Relaxed surfaces of ThRuSi2 (Cmcm)

Miller indices refer to the conventional cell with roughly a = 4.2 Å, b = 16.6 Å, c = 4.2 Å. A slab's termination, or an adsorbate's site, needn't be the most stable one. Unless it was free, the lattice is the bulk crystal's, which may come from another functional.

A (010) slab (2 Ru, 4 Si and 2 Th atoms), relaxed in RPBE:
8
Lattice="4.198 0 0 0 4.2592 0 0 0 22.8765" pbc="T T F"
Si 1.05 0 7.941
Th 3.149 2.13 8.933
Si 1.05 0 10.295
Ru 3.149 0 11.449
Ru 1.05 2.13 11.428
Si 3.149 2.13 12.582
Th 1.05 0 13.944
Si 3.149 2.13 14.936

A (010) slab with H added as an adsorbate (1 H, 4 Ru, 8 Si and 4 Th atoms), relaxed in RPBE with the first 10 atoms held:
17
Lattice="4.198 4.2592 0 -4.198 4.2592 0 0 0 22.8765" pbc="T T F"
Si -3.149 4.259 6.691
Si 1.05 4.259 6.691
Th -1.05 2.13 7.683
Th -1.05 6.389 7.683
Si -3.149 4.259 9.045
Si 1.05 4.259 9.045
Ru 1.05 2.13 10.178
Ru -1.05 4.259 10.199
Ru 3.149 4.259 10.199
Ru 1.05 6.389 10.178
Si -1.043 2.13 11.333
Si -1.056 6.389 11.314
Th -3.155 4.214 12.655
Th 1.043 4.304 12.655
Si -1.001 2.13 13.686
Si -1.201 6.389 13.721
H 0.386 6.389 13.984

A (010) slab with H added as an adsorbate (1 H, 4 Ru, 8 Si and 4 Th atoms), relaxed in RPBE with the first 10 atoms held:
17
Lattice="4.198 4.2592 0 -4.198 4.2592 0 0 0 22.8765" pbc="T T F"
Si -3.149 4.259 6.691
Si 1.05 4.259 6.691
Th -1.05 2.13 7.683
Th -1.05 6.389 7.683
Si -3.149 4.259 9.045
Si 1.05 4.259 9.045
Ru 1.05 2.13 10.178
Ru -1.05 4.259 10.199
Ru 3.149 4.259 10.199
Ru 1.05 6.389 10.178
Si -1.049 2.131 11.335
Si -1.05 6.385 11.313
Th -3.185 4.241 12.653
Th 1.085 4.243 12.653
Si -1.048 2.156 13.688
Si -1.051 6.232 13.712
H 3.146 3.551 14.006

A (010) slab with CO added as an adsorbate (1 C, 1 O, 4 Ru, 8 Si and 4 Th atoms), relaxed in RPBE with the first 10 atoms held:
18
Lattice="4.198 4.2592 0 -4.198 4.2592 0 0 0 22.8765" pbc="T T F"
Si -3.149 4.259 6.691
Si 1.05 4.259 6.691
Th -1.05 2.13 7.683
Th -1.05 6.389 7.683
Si -3.149 4.259 9.045
Si 1.05 4.259 9.045
Ru 1.05 2.13 10.178
Ru -1.05 4.259 10.199
Ru 3.149 4.259 10.199
Ru 1.05 6.389 10.178
Si -1.049 2.13 11.327
Si -1.049 6.389 11.326
Th -3.148 4.259 12.676
Th 1.05 4.26 12.741
Si -1.049 2.13 13.685
Si -1.049 6.389 13.685
C 1.063 4.265 15.402
O 1.067 4.266 16.55
